Relaxed structures: amorphous Ge80Pb20 oxide

A learned potential made each cell by melting and quenching, and DFT then relaxed it at 0 K.

A cell of the glass, with its volume free (Ge29O65Pb7), relaxed in r2SCAN+rVV10:
101
Lattice="11.5529 0 0 0 11.5529 0 0 0 11.5529" pbc="T T T"
O 3.143 6.636 0.209
O 2.939 9.371 0.198
O 4.719 2.653 0.434
O 9.175 8.796 0.386
Ge 1.846 7.955 0.481
Ge 1.791 10.781 0.546
O 10.327 6.249 0.618
O 10.085 0.06 0.72
Pb 5.431 9.714 0.693
O 7.429 11.07 0.724
O 3.21 0.353 0.826
O 0.597 9.378 0.804
O 0.063 2.466 0.853
Ge 8.614 4.156 1.227
O 7.87 5.774 1.172
Ge 8.916 10.38 1.193
Ge 9.032 7.258 1.294
O 7.332 2.998 1.513
O 5.289 5.108 1.511
Ge 11.202 0.988 1.721
Ge 5.624 3.393 1.675
O 1.049 0.036 2.053
O 1.361 7.301 2.08
O 7.271 7.798 2.136
Ge 6.283 6.26 2.406
O 9.803 4.253 2.469
O 9.598 7.67 2.918
O 4.865 7.22 3.019
O 8.978 10.196 2.965
O 10.482 1.544 3.239
Pb 0.111 8.858 3.161
O 5.196 2.945 3.337
Pb 2.045 5.737 3.542
Ge 8.072 8.768 3.544
Ge 10.661 3.278 3.63
O 0.808 3.648 3.72
O 6.922 5.26 3.78
O 6.421 9.599 3.752
Ge 5.065 8.582 4.123
O 3.478 9.35 4.271
Ge 5.832 4.082 4.529
O 0.459 6.988 4.723
O 4.429 5.032 5.014
Pb 2.213 2.246 5.11
O 8.302 8.117 5.139
O 9.852 3.637 5.154
O 1.8 11.467 5.339
O 5.403 7.853 5.709
Ge 3.108 10.381 5.68
O 6.406 3.159 5.896
Pb 11.003 11.444 5.911
O 4.585 11.312 5.96
Ge 4.641 6.352 6.164
O 0.259 2.117 6.307
Ge 11.538 6.549 6.322
O 7.46 10.557 6.289
O 2.947 6.675 6.401
Ge 10.924 3.596 6.564
O 0.585 4.887 6.586
Ge 8.348 9.041 6.62
O 9.792 6.42 6.686
O 10.004 9.45 6.955
Ge 5.947 11.028 7.04
O 2.717 9.487 7.138
O 3.836 2.926 7.299
Ge 5.605 2.646 7.383
O 5.651 5.667 7.367
O 0.692 7.596 7.591
Ge 2.429 7.84 7.626
O 6.241 1.068 7.735
O 9.882 3.91 7.971
O 7.705 8.155 8.006
O 0.027 11.349 8.105
Ge 9.388 5.602 8.2
O 5.563 9.92 8.316
O 1.36 2.435 8.72
Ge 2.978 3.059 8.891
O 6.14 3.438 8.853
Ge 6.247 5.192 8.925
O 3.391 7.502 9.03
O 7.906 5.592 9.088
Ge 6.936 9.228 9.24
Pb 10.502 9.462 9.186
Ge 0.56 0.946 9.282
O 10.282 6.602 9.324
O 2.932 4.718 9.395
O 8.223 10.45 9.411
O 3.72 1.727 9.697
O 10.643 1.767 9.857
Ge 3.626 6.167 10.177
O 5.348 5.801 10.261
Pb 7.599 0.867 10.404
O 0.265 4.504 10.532
O 0.94 7.352 10.586
O 6.343 8.469 10.641
O 1.209 11.52 10.567
Ge 11.25 6.159 10.701
O 5.482 0.018 10.774
Ge 10.856 3.103 10.957
Ge 4.246 1.126 11.242
O 9.205 3.648 11.219

A cell of the glass, with its volume free (Ge28O63Pb7), relaxed in r2SCAN+rVV10:
98
Lattice="11.4769 0 0 0 11.4769 0 0 0 11.4769" pbc="T T T"
O 11.419 3.714 0.025
O 3.266 8.664 0.012
Pb 6.857 8.03 0.333
Ge 7.66 3.105 0.463
O 0.701 7.298 0.462
Pb 6.015 0.02 0.946
O 9.204 2.384 0.965
O 0.73 1.12 1.101
Ge 10.342 3.65 1.438
O 4.886 6.057 1.397
O 10.422 9.252 1.38
O 3.184 2.461 1.597
O 9.377 5.052 1.739
O 6.913 4.008 1.803
O 7.665 9.604 1.789
O 3.014 11.129 1.852
Ge 2.123 1.17 2.155
Ge 0.907 7.486 2.217
O 2.318 6.435 2.521
O 4.287 8.625 2.625
Ge 9.193 9.746 2.553
Ge 4.001 6.886 2.679
O 11.34 3.185 2.82
O 1.387 9.046 2.896
Ge 7.933 4.817 3.013
Ge 2.991 9.758 2.965
O 11.121 6.702 3.113
O 9.619 11.344 3.155
O 8.151 6.515 3.479
O 1.852 1.301 3.868
O 8.775 3.557 3.957
O 9.528 8.852 4.041
Ge 9.702 7.114 4.089
Ge 10.411 3.093 4.311
O 6.51 4.464 4.306
O 4.476 6.415 4.273
Pb 6.625 2.03 4.489
O 3.413 10.473 4.518
Ge 9.92 11.402 4.876
Ge 3.086 0.655 5.005
O 10.148 1.621 5.144
Pb 2.213 4.794 5.08
O 4.388 1.757 5.3
Ge 5.536 5.482 5.351
O 11.278 4.024 5.483
O 11.364 10.767 5.649
O 9.904 6.497 5.7
O 8.426 10.931 5.656
O 1.355 6.695 5.877
O 6.554 6.603 6.219
O 4.378 4.627 6.311
O 7.359 1.901 6.494
O 2.287 0.712 6.552
Ge 11.359 6.543 6.727
Ge 0.65 0.21 6.963
O 1.766 3.586 7.079
O 8.338 8.579 7.101
Ge 11.425 3.478 7.226
Ge 8.287 10.319 7.286
O 11.342 1.656 7.544
Pb 3.847 2.731 7.509
Ge 7.152 7.425 7.618
O 9.596 3.595 7.654
Ge 8.125 2.672 7.807
O 10.843 7.874 7.842
O 11.366 5.237 7.943
O 1.124 10.378 8.051
O 6.83 10.844 8.066
O 9.713 10.862 8.212
O 6.716 3.715 8.317
O 5.929 8.18 8.595
O 7.963 6.217 8.68
Ge 0.439 8.924 8.714
O 4.1 10.393 8.731
Ge 5.693 9.893 9.049
O 1.687 7.797 9.236
O 8.38 1.687 9.266
Ge 6.971 4.966 9.48
Ge 9.557 0.479 9.627
Pb 10.13 5.988 9.961
O 11.135 1.108 10.052
O 5.674 5.923 10.172
O 11.337 9.516 10.254
O 2.151 2.393 10.377
Pb 2.691 10.679 10.37
O 8.083 4.399 10.723
O 8.927 8.008 10.709
O 6.194 9.933 10.747
O 2.819 5.843 10.813
Ge 2.168 7.489 10.903
O 4.292 0.759 11.009
O 4.628 3.701 11.014
O 9.034 10.935 10.962
Ge 0.581 2.1 11.109
Ge 9.873 9.386 11.185
Ge 4.417 5.405 11.301
O 6.63 1.872 11.422
Ge 3.652 2.309 11.362

A cell of the glass, with its volume free (Ge28O63Pb7), relaxed in r2SCAN+rVV10:
98
Lattice="11.3158 0 0 0 11.3158 0 0 0 11.3158" pbc="T T T"
Ge 5.273 10.99 0.112
Pb 3.215 8.167 0.191
O 10.563 10.616 0.195
Ge 8.055 7.341 0.373
O 8.446 9.053 0.382
Ge 7.735 1.58 0.543
O 6.428 2.77 0.621
O 6.917 0.039 0.677
O 5.102 9.384 0.737
O 4.245 0.904 0.875
Pb 10.071 3.55 1.133
O 0.624 2.066 1.271
Pb 2.136 4.184 1.33
O 0.071 8.236 1.638
Ge 5.078 2.235 1.67
Ge 10.905 9.951 1.775
O 4.149 3.646 1.948
O 7.753 7.153 2.083
O 8.488 1.699 2.179
Pb 6.317 5.432 2.619
O 4.987 7.295 2.57
Pb 6.492 9.087 2.571
O 0.953 10.861 2.614
Ge 0.787 1.654 2.948
O 2.126 6.535 2.899
O 3.108 9.041 2.91
O 9.652 10.093 3.007
Ge 0.596 7.405 3.12
O 5.81 1.579 3.168
O 0.576 3.567 3.252
O 2.457 1.632 3.56
Ge 7.487 1.641 3.635
O 10.846 6.145 3.702
Ge 3.595 7.305 3.677
Ge 1.937 9.871 3.9
O 10.714 1.333 4.018
O 0.671 8.688 4.308
Ge 9.766 11.21 4.383
Ge 0.186 4.686 4.506
O 4.178 5.741 4.483
O 8.054 0.266 4.582
O 7.878 3.056 4.575
O 6.907 6.268 4.757
O 3.223 8.159 5.227
Ge 2.779 1.254 5.265
O 2.264 10.88 5.277
O 10.11 4.377 5.505
O 1.557 4.992 5.532
O 4.456 1.515 5.695
Ge 5.471 5.795 5.661
O 10.538 10.565 5.802
Ge 8.898 3.179 6.021
Pb 8.745 6.55 6.084
O 1.66 2.249 6.191
O 5.604 4.25 6.402
Ge 1.945 3.866 6.842
O 9.386 1.836 6.944
O 5.243 7.113 6.866
Ge 3.584 7.808 6.912
O 8.042 4.417 6.953
O 6.135 11.07 7.137
O 8.346 9.388 7.168
Ge 5.034 1.131 7.334
O 11.006 8.29 7.288
Ge 10.056 9.82 7.293
O 2.692 6.435 7.56
O 3.452 9.361 7.634
O 3.415 3.943 7.74
O 3.453 0.685 8.037
Ge 6.514 3.964 7.958
O 0.673 4.059 8.054
O 6.048 2.28 8.167
Ge 7.072 10.084 8.247
O 10.026 5.822 8.42
O 7.559 6.625 8.462
Ge 3.669 5.455 8.763
Ge 10.829 7.381 8.776
O 6.068 8.808 8.847
O 10.458 10.638 8.805
O 5.459 5.14 8.93
Pb 10.5 1.811 8.956
Ge 3.602 10.489 8.97
Ge 5.995 7.091 9.265
O 7.752 3.957 9.384
Ge 8.57 5.483 9.402
O 4.207 7.093 9.542
Ge 0.909 4.942 9.572
O 8.012 10.789 9.58
O 0.86 6.74 9.663
O 9.698 8.257 9.741
O 5.175 11.071 9.686
O 2.618 4.865 10.107
Ge 9.392 9.909 10.331
O 2.688 10 10.331
O 11.23 4.037 10.615
O 9.124 1.982 10.933
O 6.491 6.942 10.97
O 9.016 5.964 11.061

A cell of the glass, with its volume free (Ge28O63Pb7), relaxed in r2SCAN+rVV10:
98
Lattice="11.2653 0 0 0 11.2653 0 0 0 11.2653" pbc="T T T"
O 5.344 0.053 0.068
O 2.447 10.347 0.116
O 10.33 10.697 0.117
Ge 4.022 6.514 0.434
Ge 5.894 1.617 0.65
O 7.625 1.923 0.679
O 5.771 6.455 0.768
Ge 9.065 9.775 0.788
O 0.79 8.386 0.868
O 2.874 1.691 1.01
O 3.655 8.121 0.966
O 0.357 5.638 1.293
O 3.243 5.283 1.391
Ge 10.824 7.218 1.372
Ge 2.269 9.109 1.393
O 8.885 4.376 1.508
O 9.36 8.24 1.659
Ge 8.547 2.764 1.988
O 6.175 4.114 2.148
Ge 1.697 5.055 2.208
O 5.357 1.526 2.323
O 10.012 1.835 2.344
Ge 6.1 5.82 2.345
O 8.563 10.625 2.29
O 1.326 3.356 2.366
Ge 2.683 2.292 2.668
Ge 9.845 0.29 3.124
O 2.421 9.562 3.057
O 0.057 10.594 3.072
O 7.237 6.899 3.244
O 10.844 7.256 3.326
Ge 5.746 2.889 3.41
O 3.901 3.305 3.43
O 7.649 2.539 3.526
O 4.888 6.129 3.645
O 2.393 1.014 3.769
O 1.824 5.71 3.812
Pb 9.01 8.528 4.028
Ge 1.542 10.774 4.114
O 5.191 8.792 4.409
Ge 5.979 7.235 4.546
Ge 0.527 6.661 4.712
O 9.325 0.175 4.817
O 5.819 3.313 5.125
O 10.565 2.673 5.397
Pb 3.8 4.644 5.434
O 1.848 7.603 5.423
Pb 8.052 3.76 5.486
O 2.813 10.369 5.471
O 0.602 0.152 5.626
O 11.165 5.282 5.634
O 2.093 3.128 5.731
Ge 4.302 9.51 5.738
O 10.476 7.781 5.817
O 6.728 6.756 5.993
Ge 10.278 1.043 6.089
Ge 0.512 3.732 6.121
O 5.442 10.594 6.465
O 8.51 1.744 6.649
Pb 2.421 1.07 6.896
O 3.908 8.274 6.984
Ge 2.296 7.549 7.105
O 2.597 5.875 7.56
Ge 10.613 7.837 7.555
O 10.865 1.115 7.829
O 0.495 3.63 7.901
O 1.017 8.417 7.962
O 4.937 1.195 8.093
Pb 5.831 6.788 8.115
Ge 5.761 10.731 8.208
Ge 7.87 1.788 8.274
O 6.747 3.183 8.338
O 3.968 3.902 8.348
O 10.465 6.256 8.257
O 6.654 9.073 8.301
O 9.612 9.029 8.444
O 7.277 0.242 8.808
Ge 5.116 2.713 8.936
Ge 10.782 2.677 9.056
Ge 2.813 5.106 9.223
O 4.365 10.048 9.152
O 7.785 6.891 9.283
Ge 8.057 8.604 9.296
O 9.066 2.37 9.406
O 2.97 1.107 9.741
Pb 0.338 10.565 9.67
Ge 11.111 5.864 9.872
O 1.533 6.232 9.899
O 4.094 6.102 10.006
O 10.512 4.224 10.097
O 0.446 1.755 10.301
O 2.24 3.873 10.399
Ge 3.833 11.006 10.509
Pb 8.211 4.706 10.643
O 5.249 2.777 10.713
Ge 2.089 2.221 10.797
O 7.853 9.407 10.843
O 10.121 6.842 10.959

A cell of the glass, with its volume free (Ge28O63Pb7), relaxed in r2SCAN+rVV10:
98
Lattice="11.5401 0 0 0 11.5401 0 0 0 11.5401" pbc="T T T"
Ge 4.178 0.284 0.151
O 4.813 10.194 0.19
O 0.495 3.975 0.272
O 5.837 7.797 0.312
O 2.466 11.343 0.319
Pb 8.765 0.663 0.579
Ge 4.426 6.78 0.642
O 7.002 1.904 0.95
Ge 10.546 4.561 0.978
O 7.283 10.275 1.274
O 4.421 1.479 1.401
O 0.965 1.611 1.53
O 3.27 7.865 1.468
O 9.73 3.055 1.562
O 4.967 5.449 1.622
Ge 1.85 0.097 2.045
O 0.382 10.612 2.003
O 8.071 6.445 2.1
O 10.414 8.411 2.066
Pb 3.005 3.365 2.19
Ge 6.022 1.934 2.401
O 10.778 5.563 2.438
Ge 9.647 6.918 2.676
O 2.996 10.388 2.766
Ge 3.693 8.82 2.922
Ge 6.567 10.317 2.902
O 9.119 0.799 3.046
O 5.443 9.003 3.049
Ge 9.104 2.593 3.133
O 5.011 3.175 3.161
Ge 11.291 9.465 3.183
O 6.081 0.397 3.333
O 2.561 1.275 3.294
O 7.442 3.015 3.386
Pb 6.196 5.151 3.538
O 1.107 8.713 3.944
O 7.945 9.945 3.92
O 3.442 7.671 4.255
O 9.651 7.49 4.364
Ge 9.059 11.187 4.425
O 10.182 2.909 4.466
O 10.584 10.37 4.498
Ge 2.832 1.013 4.981
O 8.668 5.1 5.238
Ge 1.954 7.853 5.199
O 3.898 11.19 5.271
O 0.92 6.437 5.426
O 1.138 0.966 5.502
Ge 8.815 6.788 5.713
O 3.558 2.407 5.765
Ge 9.661 3.799 5.878
O 8.876 0.362 5.996
O 6.222 1.232 6.038
O 7.21 7.342 6.068
O 6.241 9.847 6.062
Ge 5.291 11.286 6.299
O 11.158 4.126 6.705
O 2.572 8.492 6.703
Ge 0.844 5.367 6.82
Ge 7.763 1.417 6.854
O 8.54 2.971 6.937
O 2.453 4.724 6.872
Ge 1.065 0.858 7.243
O 9.766 6.704 7.16
Ge 6.778 8.626 7.225
Ge 3.123 3.149 7.313
O 0.09 8.986 7.392
O 2.169 11.068 7.516
O 11.001 0.632 7.892
O 8.325 9.217 7.907
O 1.778 2.255 8.034
Ge 1.706 9.466 8.041
O 4.887 11.233 8.007
Ge 10.926 7.567 8.132
O 4.461 3.463 8.325
O 0.637 6.323 8.297
Pb 3.864 6.884 8.481
O 5.762 8.116 8.498
O 7.409 1.116 8.561
Ge 6.032 0.221 9.202
O 2.578 8.612 9.325
Ge 11.09 0.016 9.539
O 10.233 8.072 9.644
Ge 8.861 9.23 9.582
O 0.793 10.357 9.643
O 9.56 10.816 9.981
O 6.893 10.501 10.06
O 4.952 1.081 10.29
Pb 4.579 3.616 10.515
O 11.269 1.432 10.569
O 3.795 6.13 10.702
O 7.985 8.49 10.911
O 2.653 2.538 11.014
O 9.743 5.458 11.312
Pb 1.542 8.994 11.346
Pb 7.659 6.094 11.385
Ge 0.994 2.316 11.462
Ge 6.434 9.421 11.457

A cell of the glass, with its volume free (Ge28O63Pb7), relaxed in r2SCAN+rVV10:
98
Lattice="11.5182 0 0 0 11.5182 0 0 0 11.5182" pbc="T T T"
Ge 9.496 1.358 0.261
O 10.956 8.704 0.324
Pb 7.536 9.568 0.412
Ge 0.218 3.579 0.508
Ge 11.152 10.412 0.605
O 2.847 0.888 0.697
O 11.075 1.929 0.692
Pb 8.882 5.764 0.666
Ge 4.931 6.229 0.826
O 9.553 11.173 0.798
O 8.1 2.22 0.87
Ge 3.248 2.562 1.087
Ge 2.483 10.767 1.184
O 10.992 4.927 1.282
O 1.773 3.478 1.434
O 6.302 5.174 1.433
O 4.339 7.843 1.356
Pb 1.728 6.179 1.731
O 0.832 10.759 1.819
O 8.734 8.323 1.915
O 3.959 5.264 2.066
O 4.61 2.632 2.167
O 3.55 10.278 2.469
O 6.817 0.54 2.635
Ge 7.795 1.997 2.598
Ge 5.402 4.188 2.651
Ge 4.519 8.842 2.735
O 6.191 9.407 2.7
O 9.448 1.609 3.062
O 7.039 3.387 3.259
Ge 9.213 8.751 3.52
O 10.928 9.163 3.689
Ge 6.843 10.698 3.718
O 1.461 5.909 3.871
O 11.094 3.684 4.023
O 8.474 10.269 4.115
O 4.315 7.937 4.215
Ge 10.41 2.123 4.441
O 5.132 4.594 4.358
O 2.422 3.285 4.522
Ge 1.042 4.424 4.602
O 8.749 7.503 4.678
O 0.206 1.023 4.768
O 2.03 9.286 4.812
O 5.775 10.94 5.058
Ge 0.328 9.048 5.197
Ge 3.95 3.717 5.271
Ge 3.34 8.415 5.597
O 9.219 2.272 5.705
O 11.387 7.482 5.837
O 4.786 2.301 5.904
Pb 7.686 4.053 6.039
Ge 9.676 7.117 6.14
O 2.584 0.633 6.187
Ge 0.839 0.427 6.323
O 0.864 4.754 6.366
O 0.071 10.349 6.376
O 9.366 5.472 6.536
O 3.712 4.807 6.619
O 2.477 7.319 6.616
O 4.462 9.119 6.741
Ge 5.771 10.264 6.694
Ge 4.005 1.194 7.029
Ge 2.228 5.653 6.981
O 7.407 9.802 7.07
Pb 9.261 0.795 7.47
O 9.492 8.224 7.498
O 5.247 0.129 7.631
O 0.061 1.367 7.593
O 8.13 2.791 7.988
Ge 8.023 8.709 8.392
O 3.667 2.153 8.489
O 7.256 7.063 8.468
O 2.19 10.982 8.614
O 2.133 5.526 8.74
Pb 10.485 4.828 8.837
O 4.356 7.311 8.917
O 4.986 4.62 9.134
O 0.609 8.535 9.313
Pb 1.384 1.592 9.537
Ge 3.69 5.793 9.489
O 6.527 9.257 9.509
Ge 5.957 7.582 9.554
Ge 7.912 2.825 9.717
Ge 4.74 2.968 9.653
O 9.099 9.189 9.837
Ge 1.52 9.977 9.801
O 9.042 1.432 10.073
O 6.268 2.262 10.086
Ge 10.594 8.232 10.147
O 0.407 3.736 10.318
O 8.667 4.245 10.346
O 10.15 6.575 10.269
O 0.197 11.029 10.547
O 3.623 3.093 10.973
O 3.56 5.921 11.199
O 6.199 7.005 11.198
O 2.526 9.719 11.276
